Relaxed structures: Cs2RhBr5

In Cs2RhBr5, a fraction x of the Rh atoms was replaced by Ir. Every composition used one cell of 16 atoms with 2 of these sites, and the atoms and the lattice relaxed.

Cs2RhBr5 (P4/mmm), relaxed in PBEsol (VASP):
{"group": "P4/mmm", "cell": {"a": 7.49, "c": 5.095}, "sites": [["Br", "1b", 0, 0, 0.5], ["Br", "4j", 0.2337, 0.2337, 0], ["Cs", "2e", 0, 0.5, 0.5], ["Rh", "1a", 0, 0, 0]]}

Cs2IrBr5 (P4/mmm), spin-polarized, relaxed in PBEsol (VASP):
{"group": "P4/mmm", "cell": {"a": 7.481, "c": 5.145}, "sites": [["Br", "1b", 0, 0, 0.5], ["Br", "4j", 0.2346, 0.2346, 0], ["Cs", "2e", 0, 0.5, 0.5], ["Ir", "1a", 0, 0, 0]]}
